Relaxed point defects in K2SrCu2Ge2Se6 (C2)

Each is one defect in a periodic cell, named by the atoms that it adds and removes. Nearby atoms may have rearranged, and its site needn't be the most stable one. Unless it was free, the lattice is the bulk crystal's, which may come from another functional.

Ge in place of one Cu atom (Cu7Ge9K8Se24Sr4, charge +2, atomic moments summing to 0.8 μB), relaxed in r2SCAN+rVV10:
52
Lattice="-5.8333 -6.0211 8.637 -5.8333 6.0211 8.637 -8.0639 -6.0211 -8.5671" pbc="T T T"
Ge -8.126 -6.103 -7.374
K -9.225 -3.979 -4.244
Se -11.519 -8.082 -1.861
Se -8.145 -6.047 -1.911
Se -11.579 -4.177 -1.904
Se -8.009 -2.068 -1.907
Cu -6.928 -4.095 -1.334
Ge -10.407 -6.106 -1.193
Sr -3.563 -2.066 0.025
Sr -10.346 -2.043 0.04
Sr -13.884 -8.239 0.081
Ge -13.907 -4.112 0.913
Ge -10.406 -6.074 1.24
Ge -6.964 -0.078 1.27
Cu -6.952 -4.094 1.403
Se -9.385 -8.059 2.016
Se -9.239 -4.183 2.008
Se -12.857 -2.13 2.023
Se -5.888 -2.066 2.013
Se -2.273 -0.051 2.021
Se -12.671 -10.314 2.071
Se -12.698 -6.003 2.069
Se -9.21 -0.016 2.064
K -8.132 2.036 4.341
K -11.586 -8.182 4.405
K -11.587 -3.974 4.423
K -4.69 -3.951 4.379
K -8.17 -2.169 4.354
K -15.081 -2.111 4.448
Se -7.025 -0.117 6.63
Se -17.473 -6.064 6.706
Se -10.528 -6.043 6.679
Se -13.981 -4.199 6.741
Se -7.057 -4.249 6.689
Se -10.474 1.811 6.707
Se -6.968 3.941 6.714
Se -10.409 -2.062 6.755
Cu -5.845 1.881 7.143
Cu -16.271 -4.104 7.303
Cu -9.336 -4.093 7.306
Ge -9.276 -0.092 7.404
Ge -12.772 -6.1 7.467
Sr -12.792 -2.105 8.71
Ge -9.293 -0.129 9.838
Cu -16.23 -4.086 10.052
Cu -9.297 -4.1 10.065
Se -8.196 -2.072 10.606
Se -11.583 -4.208 10.655
Se -11.516 0.016 10.654
Se -8.051 1.796 10.653
K -10.49 -2.12 12.953
Ge -11.653 -0.112 16.029

Ge in place of one Cu atom (Cu7Ge9K8Se24Sr4, charge -2, atomic moments summing to 0.6 μB), relaxed in r2SCAN+rVV10:
52
Lattice="-5.8333 -6.0211 8.637 -5.8333 6.0211 8.637 -8.0639 -6.0211 -8.5671" pbc="T T T"
Ge -7.975 -6.016 -7.178
K -9.158 -3.927 -4.312
Se -8.1 -6.047 -1.901
Se -11.481 -4.173 -1.904
Se -11.494 -8.093 -1.816
Se -7.999 -2.089 -1.844
Cu -6.792 -4.111 -1.341
Ge -10.373 -6.116 -1.159
Sr -3.47 -2.133 0.072
Sr -10.478 -2.016 0.069
Ge -14.086 -4.397 0.868
Ge -10.468 -6.144 1.271
Ge -6.991 -0.081 1.295
Cu -7.063 -4.186 1.587
Se -12.742 -9.851 1.849
Se -9.256 -8.048 1.94
Se -13.014 -2.434 1.912
Se -5.94 -2.13 1.926
Se -9.406 -4.166 1.984
Se -2.27 0.002 1.998
Se -9.263 0.008 2.061
Se -12.7 -6.268 2.156
K -8.255 -2.274 4.242
K -8.109 2.189 4.298
K -11.666 -4.031 4.432
K -4.728 -3.84 4.434
K -15.105 -2.096 4.401
K -11.462 -8.252 4.463
Se -6.672 -0.134 5.787
Se -10.317 -1.995 6.645
Se -10.518 -6.063 6.742
Se -17.491 -6.035 6.701
Se -7.058 -4.273 6.678
Se -10.314 1.77 6.71
Se -13.921 -4.116 6.848
Se -6.868 3.871 6.812
Cu -5.795 1.665 7.064
Cu -9.342 -4.046 7.243
Cu -16.235 -4.115 7.327
Ge -8.791 -0.125 7.344
Ge -12.775 -6.092 7.498
Sr -6.144 -1.866 8.408
Sr -12.512 -1.897 8.762
Ge -9.674 -0.113 9.85
Cu -16.269 -4.031 10.093
Cu -9.292 -4.037 10.084
Se -11.598 -4.194 10.619
Se -8.285 -1.997 10.675
Se -8.173 1.75 10.772
Se -11.854 -0.036 11.206
K -10.475 -2.194 13.044
Ge -11.657 -0.102 16.185

Ge in place of one Se atom (Cu8Ge9K8Se23Sr4, charge +2), relaxed in r2SCAN+rVV10:
52
Lattice="-5.8333 -6.0211 8.637 -5.8333 6.0211 8.637 -8.0639 -6.0211 -8.5671" pbc="T T T"
Ge -8.243 -6.294 -7.354
Se -6.746 -4.726 -6.333
K -9.13 -3.91 -4.28
Se -11.391 -4.124 -2.026
Se -8.11 -6.01 -1.877
Se -7.93 -2.005 -1.898
Se -11.547 -8.003 -1.847
Cu -6.892 -4.053 -1.309
Ge -10.369 -6.071 -1.133
Sr -10.253 -2.054 0.025
Sr -3.71 -1.951 0.032
Sr -13.707 -8.551 0.313
Cu -14.277 -5.307 0.697
Ge -13.883 -2.915 0.662
Ge -10.467 -6.133 1.304
Ge -6.915 -0.009 1.273
Cu -7.033 -4.03 1.46
Se -2.397 0.14 1.937
Se -9.358 -8.135 1.957
Se -9.325 -4.192 2.072
Se -5.916 -2.019 2.058
Se -9.154 -0.001 2.063
Se -12.685 -6.24 2.183
K -11.704 -3.915 4.34
K -11.499 -8.241 4.4
K -4.568 -3.882 4.355
K -8.137 -2.077 4.389
K -15.137 -1.914 4.415
K -8.038 2.023 4.419
Se -10.504 -5.948 6.594
Se -6.999 -4.149 6.587
Se -13.965 -4.112 6.746
Se -10.419 1.832 6.71
Se -17.434 -6.001 6.772
Se -10.332 -2.026 6.781
Se -6.866 -0.111 7.043
Se -6.9 3.945 6.99
Cu -5.569 1.882 7.119
Cu -9.255 -4.06 7.288
Cu -16.262 -4.003 7.313
Ge -12.724 -6.004 7.454
Ge -9.255 -0.05 7.491
Sr -12.734 -2.029 8.727
Ge -9.323 0.016 9.905
Cu -9.318 -3.84 10.043
Cu -16.288 -4.128 10.054
Se -7.968 2.026 10.514
Se -11.578 -4.118 10.697
Se -8.151 -1.89 10.678
Se -11.543 0.101 10.729
K -10.461 -2.032 13.002
Ge -11.615 0.076 16.085

Ge in place of one Se atom (Cu8Ge9K8Se23Sr4, charge +4), relaxed in r2SCAN+rVV10:
52
Lattice="-5.8333 -6.0211 8.637 -5.8333 6.0211 8.637 -8.0639 -6.0211 -8.5671" pbc="T T T"
Ge -8.287 -6.147 -7.326
Se -6.726 -4.793 -6.252
K -9.205 -3.906 -4.223
Se -11.532 -7.926 -1.942
Se -8.107 -5.976 -1.88
Se -7.939 -1.992 -1.904
Se -11.437 -4.025 -1.841
Cu -6.882 -4.026 -1.341
Ge -10.36 -6.03 -1.147
Sr -3.805 -1.96 -0.052
Sr -10.139 -2.035 0.148
Sr -13.496 -8.53 0.318
Ge -14.11 -2.99 0.672
Ge -10.458 -6.108 1.278
Ge -6.846 -0.025 1.257
Cu -6.997 -4.067 1.434
Se -9.45 -8.194 1.881
Se -2.421 0.093 1.971
Se -9.26 -4.258 2.132
Se -5.904 -2.054 2.06
Se -9.048 0.034 2.142
Se -12.679 -6.081 2.165
K -11.691 -3.846 4.336
K -11.536 -8.164 4.374
K -4.613 -3.911 4.404
K -8.089 -2.133 4.424
K -15.045 -1.973 4.426
K -7.995 2.11 4.375
Se -10.524 -5.926 6.548
Se -10.435 1.833 6.616
Se -13.987 -4.113 6.746
Se -10.376 -2.026 6.731
Se -7.01 -4.153 6.781
Se -17.395 -5.97 6.903
Se -6.907 -0.146 7.026
Se -6.922 3.918 6.97
Cu -5.628 1.824 7.133
Cu -9.302 -4.039 7.26
Cu -16.275 -3.919 7.328
Ge -12.734 -5.996 7.433
Ge -9.303 -0.048 7.411
Sr -12.76 -2.047 8.721
Cu -6.374 0.569 9.291
Ge -9.388 -0.038 9.822
Cu -9.225 -3.82 9.942
Cu -16.305 -4.231 10.05
Se -8.058 2.003 10.467
Se -8.055 -1.86 10.594
Se -11.44 -4.155 10.667
Se -11.541 0.057 10.75
K -10.323 -2.005 13.017
Ge -11.593 0.002 16.09

Ge in place of one Se atom (Cu8Ge9K8Se23Sr4, charge -2), loosely relaxed in r2SCAN+rVV10:
52
Lattice="-5.8333 -6.0211 8.637 -5.8333 6.0211 8.637 -8.0639 -6.0211 -8.5671" pbc="T T T"
Ge -8.064 -6.035 -7.342
K -9.276 -4.025 -4.217
Se -11.708 -4.416 -2.07
Se -8.15 -6.134 -1.921
Se -8.014 -2.168 -1.866
Se -11.233 -8.345 -1.553
Cu -6.939 -4.18 -1.347
Ge -10.408 -6.195 -1.138
Sr -10.564 -2.222 -0.122
Sr -13.854 -8.077 0.03
Sr -3.583 -2.07 0.027
Ge -10.427 -5.938 1.299
Ge -7.207 -0.015 1.323
Cu -13.983 -3.999 1.467
Cu -6.881 -4.026 1.49
Ge -9.566 0.061 1.798
Se -12.723 -5.942 1.99
Se -9.23 -4.014 1.952
Se -12.829 -2.011 2.026
Se -5.869 -1.966 2.048
Se -2.255 -0.04 1.98
Se -12.818 -10.097 2.081
Se -9.36 -7.814 2.243
K -11.561 -3.983 4.345
K -4.709 -3.907 4.348
K -8.299 -1.966 4.264
K -8.137 2.033 4.284
K -11.735 -8.114 4.371
K -15.123 -2.182 4.413
Se -10.429 -6.12 6.549
Se -13.997 -4.476 6.468
Se -17.471 -6.011 6.642
Se -7.106 -0.061 6.645
Se -7.026 -4.178 6.677
Se -10.494 1.787 6.679
Se -10.511 -2.126 6.811
Se -6.934 3.949 6.76
Cu -9.329 -4.13 7.239
Cu -5.877 1.903 7.26
Ge -9.361 -0.139 7.444
Ge -12.677 -6.186 7.492
Cu -15.633 -5.076 8.169
Sr -13.131 -2.415 8.663
Ge -9.383 -0.098 9.877
Cu -9.228 -4.044 10.085
Cu -16.27 -3.79 10.205
Se -11.532 -4.173 10.577
Se -8.159 -1.995 10.625
Se -11.664 -0.085 10.559
Se -8.219 1.852 10.595
K -10.536 -2.12 12.921
Ge -11.622 -0.066 16.045

Ge in place of one Se atom (Cu8Ge9K8Se23Sr4, charge -4), loosely relaxed in r2SCAN+rVV10:
52
Lattice="-5.8333 -6.0211 8.637 -5.8333 6.0211 8.637 -8.0639 -6.0211 -8.5671" pbc="T T T"
Ge -7.958 -6.082 -7.22
K -9.339 -4.026 -4.265
Se -8.218 -6.139 -2.034
Se -8.036 -2.089 -1.975
Se -11.572 -8.154 -1.895
Se -11.802 -4.313 -1.82
Cu -7.018 -4.17 -1.43
Ge -10.447 -6.175 -1.181
Sr -10.438 -2.164 -0.074
Sr -3.332 -2.161 -0.022
Ge -10.293 -6.231 1.266
Cu -12.869 -3.643 1.409
Cu -6.847 -4.162 1.533
Ge -7.091 -0.129 1.564
Se -13.019 -9.879 1.868
Se -9.173 -4.241 1.92
Se -5.686 -2.167 1.943
Se -2.246 -0.017 1.93
Se -12.457 -6.004 2.126
Se -10.232 -0.372 2.322
Ge -12.385 -1.658 2.567
K -15.166 -2.311 4.223
K -8.172 1.954 4.212
K -4.861 -4.142 4.323
K -8.156 -2.069 4.259
K -11.554 -8.218 4.363
K -11.484 -4.073 4.494
Se -7.188 0.103 6.529
Se -6.943 4.107 6.485
Se -17.513 -6.065 6.659
Se -13.938 -4.291 6.712
Se -10.36 -2.012 6.706
Se -10.538 1.812 6.71
Se -10.523 -6.104 6.757
Se -7.04 -4.045 6.76
Cu -16.242 -4.142 7.229
Cu -9.362 -4.089 7.325
Ge -12.77 -6.186 7.67
Ge -9.325 -0.038 7.677
Cu -6.079 2.095 7.656
Sr -12.693 -2.187 8.621
Sr -5.986 -1.675 8.623
Se -7.14 2.041 9.873
Cu -9.101 -3.959 10.041
Ge -9.367 0.27 10.249
Cu -16.546 -4.187 10.258
Se -11.418 -4.243 10.518
Se -15.142 -2.321 10.485
Se -8.184 -1.895 10.702
Se -11.867 -0.266 10.726
K -10.5 -2.219 12.915
Ge -11.706 -0.006 16.124

Ge in place of one Se atom (Cu8Ge9K8Se23Sr4, charge +3, atomic moments summing to 0.7 μB), relaxed in r2SCAN+rVV10:
52
Lattice="-5.8333 -6.0211 8.637 -5.8333 6.0211 8.637 -8.0639 -6.0211 -8.5671" pbc="T T T"
Ge -8.26 -6.225 -7.355
Se -6.742 -4.741 -6.312
K -9.156 -3.907 -4.256
Se -11.533 -7.984 -1.877
Se -8.11 -5.999 -1.881
Se -11.404 -4.081 -1.939
Se -7.923 -2.004 -1.904
Cu -6.89 -4.05 -1.31
Ge -10.363 -6.062 -1.134
Sr -3.754 -1.961 -0.001
Sr -10.193 -2.039 0.071
Sr -13.635 -8.54 0.301
Ge -14.003 -2.934 0.665
Ge -10.454 -6.128 1.296
Ge -6.889 -0.019 1.262
Cu -7.024 -4.051 1.454
Se -9.379 -8.16 1.936
Se -2.406 0.124 1.942
Se -9.304 -4.213 2.094
Se -5.92 -2.034 2.059
Se -9.112 0.022 2.094
Se -12.675 -6.184 2.174
K -11.7 -3.894 4.341
K -11.502 -8.209 4.396
K -4.588 -3.889 4.372
K -8.122 -2.092 4.396
K -15.099 -1.941 4.418
K -8.019 2.045 4.406
Se -10.505 -5.933 6.588
Se -7.006 -4.149 6.648
Se -13.973 -4.115 6.747
Se -10.43 1.831 6.672
Se -17.424 -6.003 6.813
Se -10.346 -2.023 6.763
Se -6.881 -0.117 7.044
Se -6.918 3.936 6.976
Cu -5.589 1.863 7.128
Cu -16.268 -3.99 7.316
Cu -9.271 -4.042 7.287
Ge -12.726 -6.002 7.442
Ge -9.276 -0.044 7.458
Sr -12.742 -2.039 8.722
Cu -6.27 0.663 9.279
Ge -9.353 -0.005 9.87
Cu -9.281 -3.821 10.005
Cu -16.299 -4.159 10.055
Se -8.006 2.017 10.499
Se -11.515 -4.145 10.69
Se -8.111 -1.873 10.653
Se -11.541 0.082 10.738
K -10.414 -2.028 13.01
Ge -11.611 0.047 16.071

Ge in place of one Se atom (Cu8Ge9K8Se23Sr4, charge +1, atomic moments summing to 0.6 μB), loosely relaxed in r2SCAN+rVV10:
52
Lattice="-5.8333 -6.0211 8.637 -5.8333 6.0211 8.637 -8.0639 -6.0211 -8.5671" pbc="T T T"
Se -6.75 -4.521 -6.391
K -9.12 -3.941 -4.309
Se -11.398 -4.195 -2.106
Se -7.928 -2.037 -1.96
Se -8.103 -6.067 -1.907
Se -11.527 -8.056 -1.834
Cu -6.914 -4.09 -1.335
Ge -10.362 -6.104 -1.164
Sr -10.279 -2.016 -0.078
Sr -3.53 -2.073 0.107
Sr -13.806 -8.399 0.286
Ge -13.427 -2.687 0.61
Cu -14.352 -4.918 0.858
Ge -10.482 -6.091 1.278
Ge -13.942 -0.219 1.261
Ge -6.952 -0.065 1.252
Cu -7.055 -4.075 1.486
Se -9.315 -8.045 1.994
Se -9.365 -4.12 2.007
Se -5.91 -2.067 1.991
Se -9.195 0.004 2.03
Se -2.295 0.056 1.962
Se -12.702 -6.161 2.142
K -4.674 -3.902 4.332
K -11.499 -8.192 4.383
K -11.617 -3.974 4.366
K -15.131 -2.051 4.363
K -8.11 -1.992 4.384
K -8.06 2.045 4.453
Se -7.022 -4.081 6.569
Se -17.418 -5.953 6.662
Se -10.446 -6.013 6.694
Se -13.91 -4.165 6.694
Se -10.347 -2.008 6.738
Se -10.435 1.849 6.737
Se -6.772 4.005 7.01
Se -6.944 -0.011 7.136
Cu -5.552 1.894 7.147
Cu -16.19 -4.024 7.292
Cu -9.276 -4.044 7.303
Ge -12.706 -6.068 7.442
Ge -9.329 -0.046 7.587
Sr -12.746 -2.114 8.693
Ge -9.47 -0.066 10.011
Cu -16.235 -4.042 10.096
Cu -9.36 -4.01 10.08
Se -11.625 -4.192 10.702
Se -8.268 -2.014 10.653
Se -8.183 1.788 10.707
Se -11.719 -0.029 10.767
K -10.489 -2.077 13.012
Ge -11.571 0.176 16.065

Ge in place of one Se atom (Cu8Ge9K8Se23Sr4, charge -1, atomic moments summing to 0.5 μB), loosely relaxed in r2SCAN+rVV10:
52
Lattice="-5.8333 -6.0211 8.637 -5.8333 6.0211 8.637 -8.0639 -6.0211 -8.5671" pbc="T T T"
Ge -8.05 -6.048 -7.349
K -9.285 -4.021 -4.2
Se -11.708 -4.467 -1.992
Se -8.169 -6.135 -1.901
Se -8.007 -2.154 -1.846
Se -11.175 -8.457 -1.318
Cu -6.949 -4.181 -1.335
Ge -10.39 -6.224 -1.047
Sr -10.565 -2.215 -0.117
Sr -3.57 -2.112 0.055
Ge -7.173 -0.004 1.236
Ge -10.41 -5.944 1.37
Cu -13.957 -4.029 1.512
Cu -6.868 -4.042 1.472
Ge -9.6 0.359 1.712
Se -9.207 -4.005 1.977
Se -12.815 -2.022 2.039
Se -5.916 -1.959 2.032
Se -2.245 -0.053 1.979
Se -12.799 -10.123 2.086
Se -12.7 -5.968 2.055
Se -9.335 -7.854 2.243
K -4.711 -3.906 4.35
K -8.333 -1.892 4.256
K -11.714 -8.159 4.378
K -11.502 -3.987 4.353
K -15.128 -2.183 4.442
K -8.155 2.058 4.351
Se -13.927 -4.461 6.409
Se -10.391 -6.15 6.565
Se -17.477 -6.089 6.568
Se -7.003 -4.179 6.681
Se -7.103 -0.061 6.656
Se -10.503 1.766 6.696
Se -10.481 -2.136 6.82
Se -6.932 3.944 6.783
Cu -9.306 -4.144 7.234
Cu -5.883 1.9 7.296
Ge -12.635 -6.175 7.432
Ge -9.35 -0.147 7.467
Cu -15.681 -5.021 7.987
Sr -13.071 -2.374 8.634
Sr -5.857 -2.049 8.653
Cu -16.442 -3.492 9.697
Ge -9.379 -0.114 9.901
Cu -9.294 -4.103 10.071
Se -11.598 -4.188 10.6
Se -8.225 -2.055 10.646
Se -11.66 -0.088 10.572
Se -8.198 1.819 10.631
K -10.582 -2.169 12.929
Ge -11.615 -0.073 16.042

Ge in place of one Se atom (Cu8Ge9K8Se23Sr4, charge -3, atomic moments summing to 0.6 μB), relaxed in r2SCAN+rVV10:
52
Lattice="-5.8333 -6.0211 8.637 -5.8333 6.0211 8.637 -8.0639 -6.0211 -8.5671" pbc="T T T"
Ge -8.001 -6.051 -7.221
K -9.352 -4.007 -4.238
Se -8.213 -6.136 -2.029
Se -8.023 -2.083 -1.963
Se -11.56 -8.164 -1.902
Se -11.823 -4.34 -1.827
Cu -7.015 -4.169 -1.429
Ge -10.447 -6.185 -1.188
Sr -10.433 -2.219 -0.102
Sr -3.388 -2.104 -0.025
Ge -10.308 -6.248 1.258
Cu -6.871 -4.139 1.504
Cu -12.921 -3.733 1.471
Ge -7.105 -0.107 1.574
Se -13.015 -9.884 1.913
Se -9.182 -4.272 1.937
Se -2.273 0.021 1.943
Se -5.71 -2.147 1.962
Se -12.473 -6.051 2.137
Se -10.272 -0.418 2.274
Ge -12.431 -1.666 2.538
K -8.176 1.953 4.225
K -4.821 -4.119 4.327
K -15.17 -2.27 4.265
K -8.16 -2.07 4.255
K -11.541 -8.21 4.38
K -11.489 -4.082 4.498
Se -7.152 0.103 6.532
Se -6.93 4.09 6.539
Se -17.512 -6.074 6.68
Se -13.938 -4.284 6.713
Se -10.364 -2.027 6.696
Se -10.534 1.813 6.708
Se -10.54 -6.085 6.755
Se -7.038 -4.063 6.753
Cu -16.238 -4.151 7.229
Cu -9.354 -4.093 7.332
Ge -9.31 -0.054 7.579
Ge -12.779 -6.171 7.681
Cu -6.071 2.087 7.703
Sr -12.695 -2.183 8.617
Sr -5.944 -1.74 8.588
Se -7.216 2.08 9.931
Cu -9.12 -3.914 10.049
Ge -9.267 0.219 10.092
Cu -16.538 -4.198 10.26
Se -11.433 -4.216 10.536
Se -15.136 -2.314 10.493
Se -8.14 -1.873 10.702
Se -11.707 -0.179 10.657
K -10.498 -2.206 12.92
Ge -11.699 -0.006 16.132

Se in place of one K atom (Cu8Ge8K7Se25Sr4, charge +1), relaxed in r2SCAN+rVV10:
52
Lattice="-5.8333 -6.0211 8.637 -5.8333 6.0211 8.637 -8.0639 -6.0211 -8.5671" pbc="T T T"
Ge -8.126 -6.075 -7.34
Se -9.742 -3.038 -3.148
Se -8.123 -6.218 -2.064
Se -11.572 -8.068 -1.919
Se -11.522 -4.237 -1.942
Se -7.943 -2.438 -1.632
Cu -6.745 -4.513 -1.27
Ge -10.284 -6.244 -1.173
Sr -3.422 -2.041 -0.013
Sr -10.54 -1.964 0.093
Ge -10.398 -6.11 1.261
Ge -6.965 -0.088 1.257
Cu -13.906 -4.103 1.432
Cu -6.924 -4.124 1.373
Se -9.231 -4.163 1.902
Se -5.848 -2.08 1.883
Se -12.686 -10.248 1.985
Se -9.318 -8.084 1.996
Se -12.668 -6.049 1.957
Se -12.874 -2.058 1.995
Se -9.2 -0.02 2.039
Se -2.289 0.032 1.987
K -11.816 -8.3 4.319
K -4.7 -3.996 4.273
K -11.624 -3.947 4.314
K -15.195 -2.055 4.291
K -8.098 -2.143 4.297
K -8.113 2.059 4.321
Se -10.623 -6.103 6.587
Se -14.086 -4.257 6.625
Se -7.118 -4.219 6.643
Se -6.904 -0.042 6.614
Se -6.919 3.988 6.629
Se -17.552 -6.008 6.683
Se -10.336 -2.044 6.68
Se -10.367 1.797 6.703
Cu -9.404 -4.149 7.248
Cu -16.35 -4.071 7.309
Cu -5.888 1.988 7.286
Ge -12.829 -6.047 7.442
Ge -9.168 -0.108 7.44
Sr -12.76 -2.175 8.622
Sr -5.869 -2.176 8.647
Ge -9.252 -0.108 9.875
Cu -16.241 -4.088 10.047
Cu -9.283 -4.017 10.078
Se -11.548 -0.058 10.537
Se -11.579 -4.21 10.601
Se -8.13 1.845 10.577
Se -8.16 -2.041 10.688
K -10.522 -2.077 12.894
Ge -11.709 -0.049 16.063

Se in place of one K atom (Cu8Ge8K7Se25Sr4, charge -1), loosely relaxed in r2SCAN+rVV10:
52
Lattice="-5.8333 -6.0211 8.637 -5.8333 6.0211 8.637 -8.0639 -6.0211 -8.5671" pbc="T T T"
Se -10.716 -7.059 -4.507
K -9.156 -4.311 -4.201
Se -8.067 -1.965 -2.025
Se -11.395 -8.028 -1.856
Se -11.577 -4.191 -1.786
Se -8.036 -5.921 -1.575
Cu -6.911 -3.873 -1.206
Ge -10.339 -6.068 -1.043
Sr -3.486 -2.224 -0.096
Sr -13.846 -8.156 0.021
Sr -10.305 -2.151 0.094
Ge -13.841 -0.172 1.231
Ge -6.958 -0.179 1.221
Ge -10.488 -6.166 1.377
Cu -7.115 -4.344 1.367
Cu -13.856 -4.16 1.405
Se -5.973 -2.28 1.741
Se -2.288 -0.089 1.783
Se -12.778 -2.127 1.927
Se -12.71 -10.27 1.989
Se -9.325 -8.144 2.033
Se -12.746 -6.146 2.105
Se -9.179 -0.09 2.086
Se -9.34 -4.281 2.2
K -4.399 -3.816 4.261
K -8.061 -2.224 4.33
K -8.094 2 4.343
K -11.588 -8.182 4.358
K -11.919 -3.872 4.398
Se -6.967 -4.234 6.636
Se -7.049 -0.085 6.637
Se -10.516 1.744 6.606
Se -6.889 3.919 6.63
Se -17.413 -6.081 6.733
Se -10.551 -6.049 6.659
Se -10.39 -2.122 6.694
Se -14.001 -4.099 6.808
Cu -9.268 -4.137 7.202
Cu -5.837 1.867 7.248
Cu -16.299 -4.104 7.34
Ge -12.816 -6.034 7.426
Ge -9.309 -0.14 7.418
Sr -12.693 -2.146 8.791
Ge -9.279 -0.112 9.863
Cu -9.316 -4.066 10.037
Cu -16.238 -4.152 10.109
Se -8.069 1.782 10.542
Se -8.154 -2.105 10.568
Se -11.561 -4.339 10.697
Se -11.496 -0.083 10.768
K -10.341 -2.203 13.003
Ge -11.619 -0.128 16.004

Se in place of one K atom (Cu8Ge8K7Se25Sr4, charge -3), loosely relaxed in r2SCAN+rVV10:
52
Lattice="-5.8333 -6.0211 8.637 -5.8333 6.0211 8.637 -8.0639 -6.0211 -8.5671" pbc="T T T"
Se -9.267 -4.004 -4.263
K -9.155 -7.309 -4.194
Se -8.481 -2.396 -2.507
Se -11.607 -7.954 -1.945
Cu -7.12 -4.063 -1.531
Se -8.181 -6.144 -1.373
Se -11.869 -4.187 -1.224
Ge -10.506 -6.116 -0.922
Sr -3.563 -2.012 -0.222
Sr -10.177 -1.961 0.043
Ge -13.77 -0.087 1.054
Ge -6.75 -0.035 1.242
Se -12.383 -10.221 1.343
Cu -13.64 -4.089 1.324
Ge -10.49 -6.191 1.487
Cu -7.001 -4.167 1.493
Se -2.158 0.04 1.61
Se -5.792 -2.155 1.926
Se -12.685 -1.972 2.007
Se -9.306 -4.21 2.098
Se -9.29 -8.092 2.243
Se -12.74 -6.129 2.239
Se -8.996 -0.068 2.172
K -12.019 -8.665 4.094
K -4.351 -3.941 4.208
K -8.117 -2.264 4.327
K -8.117 2.015 4.366
K -11.935 -3.958 4.453
Se -17.423 -6.067 6.536
Se -10.776 -6.107 6.493
Se -7.205 -0.108 6.541
Se -6.946 3.937 6.495
Se -7.01 -4.238 6.595
Se -10.644 1.799 6.593
Se -10.489 -2.177 6.765
Se -14.138 -4.071 6.978
Cu -9.351 -4.273 7.062
Ge -13.077 -6.26 7.429
Cu -16.481 -4.033 7.42
Ge -9.447 -0.114 7.386
Cu -6.171 1.854 7.372
Sr -5.952 -2.012 8.6
Sr -12.674 -2.282 8.983
Ge -9.239 0.016 9.815
Cu -15.849 -4.143 9.938
Cu -9.079 -3.902 10.305
Se -7.957 2.007 10.275
Se -11.454 -0.007 10.735
Se -8.081 -1.815 10.775
Se -11.352 -4.256 10.954
K -9.95 -2.547 13.254
Ge -11.604 -0.16 15.851

Se in place of one Sr atom (Cu8Ge8K8Se25Sr3, charge +2), relaxed in r2SCAN+rVV10:
52
Lattice="-5.8333 -6.0211 8.637 -5.8333 6.0211 8.637 -8.0639 -6.0211 -8.5671" pbc="T T T"
Ge -8.116 -6.103 -7.353
K -9.232 -3.95 -4.263
Se -8.242 -6.108 -1.968
Se -11.654 -4.215 -1.913
Se -7.984 -2.108 -1.883
Se -11.677 -8.167 -1.624
Cu -6.946 -4.187 -1.354
Ge -10.476 -6.101 -1.135
Sr -10.402 -2.123 0.044
Sr -3.519 -2.122 0.051
Ge -10.463 -6.134 1.278
Ge -6.969 -0.09 1.259
Cu -6.971 -4.18 1.454
Cu -13.868 -4.03 1.452
Se -12.738 -10.044 1.741
Se -12.824 -6.127 1.835
Se -9.339 -8.076 2.024
Se -5.928 -2.102 1.985
Se -9.232 -0.029 2.035
Se -2.265 -0.046 2.037
Se -9.276 -4.233 2.051
Se -12.777 -1.998 2.069
K -11.613 -8.145 4.345
K -11.663 -4.016 4.374
K -4.7 -3.954 4.359
K -15.146 -2.17 4.415
K -8.142 -2.103 4.384
K -8.086 2.006 4.353
Se -17.482 -6.07 6.685
Se -10.507 -6.05 6.682
Se -14.004 -4.215 6.731
Se -10.412 -2.065 6.713
Se -10.473 1.778 6.682
Se -6.978 4.017 6.668
Se -6.925 -0.108 6.885
Se -7.003 -4.028 6.985
Cu -9.344 -4.092 7.325
Cu -5.887 1.989 7.284
Cu -16.281 -4.123 7.352
Ge -12.77 -6.111 7.46
Ge -9.285 -0.122 7.453
Se -5.842 -2.136 8.646
Sr -12.796 -2.094 8.679
Ge -9.274 -0.072 9.864
Cu -16.227 -4.088 10.049
Cu -9.299 -4.11 10.026
Se -8.062 -2.132 10.358
Se -11.578 -4.207 10.624
Se -8.103 1.818 10.647
Se -11.51 -0.089 10.694
K -10.438 -2.17 12.955
Ge -11.631 -0.09 16.078

Se in place of one Sr atom (Cu8Ge8K8Se25Sr3, charge -2), relaxed in r2SCAN+rVV10:
52
Lattice="-5.8333 -6.0211 8.637 -5.8333 6.0211 8.637 -8.0639 -6.0211 -8.5671" pbc="T T T"
Ge -8.053 -5.927 -7.326
K -9.114 -3.964 -4.234
Se -8.127 -6.059 -1.889
Se -11.516 -4.244 -1.915
Se -11.571 -8.112 -1.807
Se -8.018 -2.062 -1.85
Cu -6.9 -4.1 -1.316
Ge -10.405 -6.187 -1.146
Sr -10.408 -2.15 0.099
Sr -3.379 -1.902 0.075
Ge -10.471 -6.104 1.295
Ge -6.914 -0.07 1.296
Cu -6.88 -4.096 1.478
Cu -13.802 -4.012 1.495
Se -12.688 -10.046 1.951
Se -12.709 -6.04 2.008
Se -9.186 -4.214 2.033
Se -5.806 -2.048 2.021
Se -12.772 -1.932 2.015
Se -9.296 -8.052 2.066
Se -9.169 -0.037 2.064
Se -2.178 -0.035 2.204
K -11.624 -3.942 4.313
K -11.615 -8.083 4.365
K -4.532 -3.965 4.36
K -8.117 -2.171 4.416
K -8.105 2.042 4.391
K -15.017 -2.159 4.457
Se -7.178 -4.735 6.193
Se -10.647 -1.727 6.483
Se -7.01 -0.122 6.591
Se -17.393 -6.115 6.735
Se -10.54 -5.922 6.685
Se -13.969 -4.181 6.792
Se -10.413 1.987 6.831
Se -6.782 3.763 6.848
Cu -5.728 1.713 7.236
Cu -16.276 -4.085 7.306
Cu -9.842 -3.738 7.439
Ge -9.22 -0.026 7.396
Ge -12.763 -6.092 7.49
Se -7.643 -3.341 8.244
Sr -12.747 -2.056 8.729
Cu -9.21 -4.088 9.927
Ge -9.2 -0.078 9.863
Cu -16.221 -4.088 10.188
Se -11.502 -4.187 10.632
Se -8.074 1.901 10.567
Se -11.463 -0.017 10.674
Se -8.107 -1.961 10.755
K -10.462 -2.179 13
Ge -11.598 -0.179 16.049
